Relaxed structures: Pm-3m TiRu(110) on F-43m InP(110)

2 cells of TiRu(110) on 1 of InP(110), with [1-10] along [1-10]; the film is strained by −3.9% and −3.9% in the plane and +3.0% along its normal. The learned potential PET-MAD placed the film on the substrate, for up to three pairs of terminations. DFT then relaxed up to 6 Å on each side of the interface, with the rest of the substrate held and the rest of the film rigid, and the same atoms of each slab alone.

The strained slab of Pm-3m TiRu(110) alone (12 Ru and 12 Ti atoms), relaxed in r2SCAN+rVV10:
24
Lattice="4.162 0 0 0 5.886 0 0 0 25.6" pbc="T T F"
Ti 2.069 2.709 7.125
Ti 2.069 5.652 7.125
Ru 4.149 1.237 7.355
Ru 4.149 4.18 7.355
Ti 4.15 2.709 9.416
Ti 4.15 5.652 9.416
Ru 2.069 1.237 9.472
Ru 2.069 4.18 9.472
Ru 4.15 1.237 11.691
Ti 2.069 2.709 11.667
Ru 4.15 4.18 11.691
Ti 2.069 5.652 11.667
Ru 2.069 1.238 13.889
Ti 4.149 2.709 13.914
Ru 2.069 4.181 13.889
Ti 4.149 5.652 13.914
Ru 4.15 1.236 16.11
Ru 4.15 4.179 16.11
Ti 2.068 2.709 16.174
Ti 2.068 5.652 16.174
Ru 2.068 1.235 18.216
Ru 2.068 4.178 18.216
Ti 4.152 2.708 18.409
Ti 4.152 5.651 18.409
